Relaxed structures: Zn0.4375Cd0.5625Se/Zn0.3125Mg0.6875S0.0625Se0.9375 on Zn0.625Cd0.375Se(001)

Each layer is strained to the substrate's lattice, and an alloy is one quasirandom cell.

Bulk Zn0.3125Mg0.6875S0.0625Se0.9375, strained in its (001) plane (11 Mg, 1 S, 15 Se and 5 Zn atoms), relaxed in r2SCAN+rVV10:
32
Lattice="8.235 0 0 0 8.235 0 0 0 11.6581" pbc="T T T"
Mg 4.12 0.005 0.799
Mg 8.221 0.003 0.77
Mg 4.119 4.115 0.756
Zn 8.21 4.097 0.776
Se 1.995 4.059 2.18
Se 6.223 4.124 2.235
Se 2.053 0.041 2.284
Se 6.173 0 2.316
Zn 2.052 2.093 3.648
Zn 6.186 2.09 3.642
Mg 2.058 6.122 3.684
Zn 6.191 6.153 3.653
Se 4.127 2.135 5.034
Se 8.23 2.091 5.014
Se 4.196 6.096 5.099
Se 8.173 6.167 5.08
Mg 4.124 0.012 6.505
Mg 8.221 0.028 6.507
Zn 4.205 4.096 6.54
Mg 8.173 4.116 6.57
Se 2.135 4.139 7.914
S 6.12 4.088 7.939
Se 2.049 0.026 7.995
Se 6.179 8.223 8.015
Mg 6.172 2.118 9.412
Mg 6.175 6.066 9.408
Mg 2.06 2.115 9.469
Mg 2.06 6.176 9.467
Se 4.136 2.056 10.936
Se 4.134 6.183 10.942
Se 8.212 2.123 10.963
Se 8.218 6.098 10.978

A superlattice of the two layers (14 Cd, 15 Mg, 1 S, 47 Se and 19 Zn atoms), relaxed in r2SCAN:
96
Lattice="8.235 0 0 0 8.235 0 0 0 35.5332" pbc="T T T"
Cd 4.094 0.037 0.637
Zn 0.012 0.031 0.668
Zn 0.009 4.086 0.688
Cd 4.088 4.081 0.716
Se 6.273 0.017 2.095
Se 1.951 0.099 2.17
Se 1.924 4.011 2.23
Se 6.29 4.109 2.151
Zn 1.979 2.029 3.694
Cd 2 6.196 3.715
Cd 6.239 6.204 3.733
Cd 6.219 2.04 3.762
Se 3.969 2.055 5.129
Se 0.122 1.938 5.295
Se 4.113 6.174 5.274
Se 0.006 6.293 5.433
Cd 4.056 0.047 6.847
Cd 0.031 4.073 6.824
Cd 4.045 4.065 6.84
Zn 0.033 0.039 6.858
Se 6.28 0.124 8.282
Se 1.927 0.002 8.42
Se 6.17 4.004 8.391
Se 2.023 4.119 8.528
Zn 1.989 2.032 9.827
Zn 6.244 2.033 9.819
Zn 1.981 6.205 9.833
Cd 6.24 6.212 9.822
Se 4.116 2.017 11.065
Se 3.994 6.206 11.194
Se 0 2.051 11.301
Se 0.113 6.185 11.424
Zn 0.031 4.082 12.736
Cd 4.055 4.066 12.706
Zn 0.031 0.038 12.752
Cd 4.055 0.044 12.793
Se 6.266 4.121 14.13
Se 6.286 8.233 14.175
Se 1.917 0.127 14.33
Se 1.941 3.998 14.282
Zn 1.981 2.083 15.816
Cd 6.22 2.077 15.779
Cd 2.002 6.162 15.784
Cd 6.246 6.16 15.786
Se 4.009 2.052 17.213
Se 4.126 6.187 17.342
Se 0.078 2.119 17.377
Se 0.005 6.124 17.505
Mg 4.111 0.042 18.793
Mg 4.117 4.079 18.755
Mg 0.02 0.041 18.879
Zn 0.009 4.084 18.857
Se 2.037 4.051 20.24
Se 6.154 0.016 20.334
Se 2.099 0.056 20.349
Se 6.215 4.094 20.25
Zn 2.086 2.093 21.718
Zn 6.193 2.082 21.691
Mg 2.08 6.132 21.711
Zn 6.187 6.148 21.66
Se 0.007 2.079 23.057
Se 4.151 2.131 23.099
Se 4.208 6.094 23.13
Se 8.177 6.158 23.088
Mg 4.146 0.001 24.539
Mg 8.227 0.007 24.536
Zn 4.206 4.101 24.583
Mg 8.164 4.112 24.593
Se 2.128 4.121 25.944
Se 2.065 0 26.02
S 6.123 4.107 25.972
Se 6.189 8.234 26.05
Mg 6.162 2.139 27.435
Mg 6.161 6.083 27.439
Mg 2.079 2.09 27.493
Mg 2.078 6.151 27.498
Se 4.146 2.067 28.978
Se 8.214 2.129 28.954
Se 8.219 6.097 28.969
Se 4.14 6.169 28.993
Mg 8.213 0.004 30.392
Zn 8.216 4.101 30.426
Mg 4.151 0.01 30.484
Mg 4.137 4.109 30.488
Se 2.026 0.049 31.89
Se 1.973 4.073 31.855
Se 6.271 4.126 31.934
Se 6.225 8.223 31.986
Zn 1.99 2.075 33.278
Zn 6.254 2.073 33.315
Mg 2.001 6.168 33.313
Zn 6.265 6.157 33.357
Se 4.109 2.088 34.536
Se 4.167 6.149 34.631
Se 0.015 2.066 34.778
Se 8.212 6.17 34.875
